Relaxed point defects in HgH10C6O2 (P21/c)

Each is one defect in a periodic cell, named by the atoms that it adds and removes. Nearby atoms may have rearranged, and its site needn't be the most stable one. Unless it was free, the lattice is the bulk crystal's, which may come from another functional.

Au in place of one Hg atom (AuC24H40Hg3O8, charge -1), loosely relaxed in r2SCAN+rVV10:
76
Lattice="8.7304 0 -0.0212 0 8.9301 0 -1.831 0 9.1715" pbc="T T T"
C 2.361 3.855 0.236
H 2.3 6.833 0.269
H 3.712 1.579 0.416
H 1.87 4.812 0.415
H 5.63 4.851 0.361
C 2.309 7.914 0.421
H 6.463 0.393 0.474
Hg 7.762 6.284 0.832
H 3.214 8.149 0.994
O 0.745 0.64 1.092
C 1.105 8.389 1.186
C 3.797 2.105 1.369
H 4.803 2.542 1.42
C 2.8 3.228 1.483
H 8.071 3.208 1.753
O 5.592 7.659 1.847
C 0.405 7.429 2.039
H 3.695 1.418 2.212
H 6.735 2.058 2.231
H 3.89 5.854 2.43
H 1.05 6.649 2.449
C 7.412 2.855 2.552
O 2.389 3.595 2.592
H -0.207 7.922 2.799
C 5.085 7.561 2.979
C 3.963 6.594 3.228
C 6.769 3.898 3.309
O 7.124 5.108 3.276
H 3.023 7.158 3.261
H 4.665 3.817 3.678
H 6.122 0.305 3.821
Au -0.088 1.775 3.924
H 1.238 4.882 4.102
C 5.529 8.365 4.11
H 2.013 0.334 4.203
C 5.596 3.52 4.176
H 4.07 6.105 4.199
H 5.554 2.446 4.357
H 1.339 6.534 4.804
H 4.732 8.597 4.823
H 2.698 2.745 4.876
C 1.242 0.495 4.966
C 1.319 5.465 5.022
H 5.639 4.059 5.126
Hg 6.842 7.131 5.298
H 0.726 8.506 5.252
H 2.276 5.195 5.484
H 3.742 1.764 5.911
C 2.776 2.283 5.863
C 0.2 5.096 5.954
C 1.679 1.272 6.098
O -0.081 3.898 6.115
H 7.06 1.2 6.23
O 4.773 5.63 6.542
H 2.765 3.044 6.647
C -0.512 6.167 6.647
H 5.805 2.395 6.773
H 0.127 7.007 6.929
H 3.08 7.484 6.969
C 6.453 1.566 7.065
O 1.215 1.13 7.257
H -1.129 5.814 7.476
C 4.225 5.793 7.645
C 5.768 0.54 7.833
H 2.155 6.226 7.811
C 3.102 6.779 7.802
O 6.073 8.262 7.78
H 3.684 0.77 8.203
Hg -0.853 2.588 8.338
H 5.171 4.128 8.582
H 0.554 8.444 8.64
C 4.632 0.97 8.719
H 1.323 3.924 8.655
C 4.62 5.035 8.833
H 3.17 7.3 8.759
H 4.667 2.038 8.941

Au in place of one Hg atom (AuC24H40Hg3O8, atomic moments summing to 0.9 μB), loosely relaxed in r2SCAN+rVV10:
76
Lattice="8.7304 0 -0.0212 0 8.9301 0 -1.831 0 9.1715" pbc="T T T"
C 2.445 3.847 0.178
H 1.962 7.1 0.258
H 3.828 1.572 0.373
H 1.96 4.808 0.358
H 5.642 4.924 0.408
H 6.488 0.34 0.485
C 2.042 8.157 0.514
Hg 7.681 6.459 0.885
H 3.024 8.327 0.971
C 3.89 2.106 1.324
H 4.881 2.574 1.369
C 2.859 3.196 1.425
C 0.985 8.564 1.503
O 0.759 0.868 1.653
H 8.146 3.456 1.673
O 5.506 7.748 1.933
H 6.907 2.175 2.081
H 3.807 1.424 2.174
C 0.297 7.529 2.235
C 7.504 3.017 2.442
O 2.408 3.538 2.527
H 3.764 5.977 2.528
H 0.941 6.687 2.497
C 5.049 7.613 3.082
H -0.304 7.893 3.071
C 6.768 3.978 3.228
O 7.06 5.196 3.243
C 3.882 6.701 3.337
H 2.974 7.316 3.386
H 4.671 3.753 3.551
Au 0.09 1.967 3.785
H 6.237 0.247 3.94
H 1.231 4.714 3.912
C 5.61 3.502 4.061
H 2.135 0.422 4.186
H 5.632 2.421 4.214
C 5.603 8.337 4.233
H 3.973 6.195 4.303
H 1.199 6.304 4.759
C 1.344 0.643 4.911
H 2.955 2.761 4.871
C 1.202 5.219 4.88
H 5.603 4.021 5.023
H 4.845 8.61 4.974
H 0.752 8.692 5.177
Hg 6.824 6.951 5.339
H 2.125 4.947 5.408
O -0.344 3.559 5.64
C 0.042 4.751 5.698
C 2.965 2.315 5.868
H 3.897 1.745 5.962
C 1.809 1.369 6.072
H 7.159 1.089 6.268
H 2.975 3.087 6.643
C -0.614 5.707 6.568
O 4.708 5.65 6.563
H 5.891 2.301 6.751
H 0.063 6.455 6.986
H 2.963 7.474 6.968
C 6.548 1.492 7.079
O 1.315 1.226 7.208
H -1.282 5.264 7.308
C 4.178 5.839 7.67
H 2.096 6.177 7.818
C 3.013 6.782 7.811
C 5.877 0.481 7.885
O 6.228 8.213 7.884
H 3.787 0.74 8.175
Hg -0.782 2.564 8.319
H 1.418 3.91 8.608
H 5.22 4.255 8.645
C 4.716 0.919 8.731
H 3.042 7.317 8.764
H 0.165 8.762 8.777
C 4.623 5.138 8.877
H 4.758 1.987 8.953

Au in place of one Hg atom (AuC24H40Hg3O8, charge +3), loosely relaxed in r2SCAN+rVV10:
76
Lattice="8.7304 0 -0.0212 0 8.9301 0 -1.831 0 9.1715" pbc="T T T"
H 4.146 0.586 0.627
C 3.899 1.643 0.642
H 5.513 5.129 0.559
H 1.559 6.994 0.683
H 6.914 0.447 0.77
C 1.79 8.045 0.868
Hg 7.449 6.733 1.033
H 4.737 2.19 1.089
H 2.825 8.132 1.212
H 3.024 1.811 1.279
H 7.488 2.313 1.883
H -0.03 3.679 1.888
O 5.18 7.844 1.939
C 0.868 8.632 1.891
O 0.975 0.979 2.069
H 3.996 5.583 2.165
C 7.98 3.103 2.457
C -0.054 7.804 2.568
H 0.347 6.832 2.863
C 3.826 6.208 3.045
H 2.779 6.539 3.031
C 4.695 7.433 3.004
H 4.99 3.365 3.101
C 7.016 3.957 3.196
O 7.194 5.177 3.264
H 8.051 8.285 3.303
Au 0.457 1.996 3.772
C 5.82 3.321 3.82
H 6.007 2.268 4.05
H 3.975 5.644 3.972
H 5.277 0.233 4.118
H 1.178 5.04 4.107
H 2.502 0.586 4.308
C 4.921 8.143 4.272
H 5.527 3.88 4.712
H 1.292 6.625 4.958
H 4.085 8.07 4.972
H 2.988 3.302 5.086
C 1.171 5.547 5.076
C 1.848 0.724 5.171
Hg 6.41 7.061 5.331
H 4.232 2.137 5.488
O 0.347 3.027 5.461
H 1.24 8.81 5.487
H 2.044 5.192 5.641
O -0.663 4.065 5.691
C -0.073 5.262 5.816
C 3.336 2.632 5.878
H 6.841 1.17 6.11
C 2.34 1.577 6.142
C -0.738 6.159 6.636
O 4.742 5.502 6.718
H 3.607 3.222 6.754
H 5.716 2.38 6.894
H -0.207 7.074 6.892
H 3.179 7.552 6.915
C 6.403 1.547 7.039
H 1.421 3.951 7.295
O 1.988 1.308 7.436
H -1.431 5.76 7.378
H 2.112 6.341 7.648
C 4.177 5.85 7.77
C 3.068 6.87 7.762
O 6.322 8.255 7.865
C 5.929 0.495 7.951
Hg -0.685 2.488 7.981
C 1.355 3.486 8.27
C 1.825 2.202 8.463
H 3.967 0.468 8.6
H 3.011 7.41 8.712
C 4.907 0.895 8.958
H 4.804 1.98 9.037
H 5.167 4.378 8.977
H 1.311 4.128 9.146
C 4.541 5.27 9.065
H -0.134 8.593 9.095

Au in place of one Hg atom (AuC24H40Hg3O8, charge +1), loosely relaxed in r2SCAN+rVV10:
76
Lattice="8.7304 0 -0.0212 0 8.9301 0 -1.831 0 9.1715" pbc="T T T"
H 3.955 1.73 0.17
C 2.403 3.896 0.228
H 6.542 0.356 0.44
H 1.836 4.792 0.495
H 5.554 5.126 0.542
H 1.9 7.232 0.556
C 1.964 8.298 0.782
Hg 7.556 6.713 0.96
C 4.079 2.232 1.133
H 5.012 2.807 1.063
H 2.959 8.527 1.183
C 2.96 3.201 1.393
H 8.21 3.547 1.562
C 0.932 8.699 1.788
H 4.187 1.513 1.948
H 7.027 2.197 1.921
O 0.849 1.041 1.983
O 5.428 7.952 2.131
C 7.581 3.055 2.309
C 0.141 7.726 2.444
O 2.543 3.404 2.544
H 3.747 6.055 2.534
H 0.677 6.801 2.665
C 6.782 3.976 3.103
O 7.06 5.193 3.158
C 4.985 7.667 3.256
H -0.495 8.087 3.252
H 4.694 3.665 3.383
C 3.828 6.715 3.4
H 2.91 7.315 3.463
Au 0.223 2.072 3.642
H 1.305 4.673 3.778
C 5.635 3.449 3.906
H 5.694 2.367 4.046
H 2.326 0.603 4.138
H 6.168 0.185 4.302
H 3.894 6.142 4.33
C 5.55 8.236 4.487
C 1.508 0.809 4.834
C 1.175 5.04 4.801
H 1.136 6.129 4.833
H 3.181 2.883 4.943
H 5.581 3.957 4.876
H 0.899 8.859 5.06
O -0.38 3.233 5.225
H 4.8 8.399 5.268
H 2.067 4.725 5.359
Hg 6.743 6.711 5.382
C -0.013 4.443 5.457
H 4.05 1.742 5.95
C 3.159 2.384 5.915
C 1.956 1.494 6.046
H 7.388 0.951 6.336
C -0.758 5.203 6.419
H 6.062 2.162 6.655
H 3.225 3.099 6.739
O 4.589 5.646 6.652
H 2.819 7.479 6.944
H 7.228 4.648 6.967
H -0.131 5.862 7.025
O 1.387 1.345 7.14
C 6.71 1.386 7.072
C 4.063 5.909 7.745
H 1.971 6.197 7.83
C 2.871 6.827 7.82
C 6.008 0.397 7.877
O 6.386 8.14 7.936
H 3.897 0.569 8.067
Hg -0.727 2.536 8.365
C 4.792 0.85 8.637
H 1.321 4.083 8.622
H 2.858 7.407 8.748
H 4.769 1.934 8.761
H 5.157 4.435 8.832
C 4.531 5.315 9
H 0.019 8.863 9.022

One Hg vacancy (C24H40Hg3O8), relaxed in r2SCAN+rVV10:
75
Lattice="8.7304 0 -0.0212 8.7304 8.9301 -0.0212 15.6298 0 9.129" pbc="T T T"
H 6.435 1.965 0.058
H 11.143 6.897 0.2
C 11.137 7.965 0.411
H 5.863 4.661 0.469
H 6.471 0.327 0.794
H 3.734 1.431 0.806
Hg 7.939 6.193 0.823
H 12.026 8.178 1.014
O 9.519 0.614 1.149
C 11.548 3.347 1.199
C 18.648 8.377 1.174
C 12.405 2.165 1.583
H 13.42 2.526 1.781
C 18.008 7.349 1.989
O 11.058 4.068 2.067
O 14.591 7.64 2.063
H 7.979 2.415 2.238
H 13.42 5.39 2.289
H 18.695 6.579 2.336
H 12.031 1.701 2.494
H 12.05 6.401 2.731
H 17.371 7.746 2.779
H 9.249 3.36 2.961
C 13.058 6.101 3.029
C 13.935 7.315 3.056
C 8.349 2.795 3.205
O 16.095 4.948 3.315
H 9.168 0.869 3.356
C 16.018 3.767 3.632
H 13.911 3.612 3.819
C 8.662 1.557 4.048
H 12.978 5.634 4.01
H 14.268 0.189 4.142
H 18.775 5.204 4.06
H 10.989 2.999 4.229
C 22.701 8.085 4.281
H 16.489 1.04 4.356
C 14.799 3.282 4.358
H 14.766 2.205 4.49
H 11.664 1.483 4.852
H 18.862 6.772 4.915
H 21.8 7.989 4.887
C 18.837 5.688 5.034
C 10.946 2.287 5.052
C 18.33 1.64 5.208
H 14.766 3.77 5.335
H 19.78 5.371 5.492
Hg 24.202 7.124 5.465
O 17.388 4.038 5.938
C 17.699 5.234 5.909
H 19.976 2.762 5.964
O 18.074 1.03 6.238
H 15.431 1.088 6.313
O 22.277 5.421 6.567
C 25.725 6.242 6.669
H 26.334 7.103 6.939
H 14.252 2.304 6.969
H 20.638 7.306 7.113
C 14.951 1.499 7.199
H 25.165 5.827 7.508
C 21.798 5.593 7.691
H 19.732 6.007 7.908
C 20.672 6.567 7.913
O 23.419 8.205 7.933
C 14.368 0.467 8.044
Hg 16.59 2.473 8.177
H 19.073 3.241 8.294
H 21.067 0.663 8.537
H 22.852 3.983 8.606
H 26.841 8.542 8.616
H 26.724 4.633 8.699
C 26.984 3.595 8.901
C 22.28 4.87 8.87
H 29.489 7.052 8.865
C 22.036 0.893 8.995
